Relaxed crystal structures

Ba2CeSbO6 (C2/m), relaxed in r2SCAN:
{"group": "C2/m", "cell": {"a": 10.515, "b": 6.07, "c": 6.113, "beta": 125.31}, "sites": [["Ba", "4i", 0.2487, 0, 0.7462], ["Ce", "2a", 0, 0, 0], ["Sb", "2d", 0, 0.5, 0.5], ["O", "4i", 0.2702, 0, 0.2198], ["O", "8j", 0.0265, 0.268, 0.2976]]}

Ra2LaBiO6 (I4/m), relaxed in HSE06:
{"group": "I4/m", "cell": {"a": 6.249, "c": 8.91}, "sites": [["Ra", "4d", 0, 0.5, 0.25], ["La", "2a", 0, 0, 0], ["Bi", "2b", 0, 0, 0.5], ["O", "4e", 0, 0, 0.2643], ["O", "8h", 0.3013, 0.2291, 0]]}

Ra2AcSbO6 (Fm-3m), relaxed in r2SCAN:
{"group": "Fm-3m", "cell": {"a": 8.86}, "sites": [["Ra", "8c", 0.25, 0.25, 0.25], ["Ac", "4a", 0, 0, 0], ["Sb", "4b", 0.5, 0.5, 0.5], ["O", "24e", 0.2742, 0, 0]]}

Ra2AcBiO6 (Fm-3m), relaxed in r2SCAN:
{"group": "Fm-3m", "cell": {"a": 9.033}, "sites": [["Ra", "8c", 0.25, 0.25, 0.25], ["Ac", "4a", 0, 0, 0], ["Bi", "4b", 0.5, 0.5, 0.5], ["O", "24e", 0.2671, 0, 0]]}
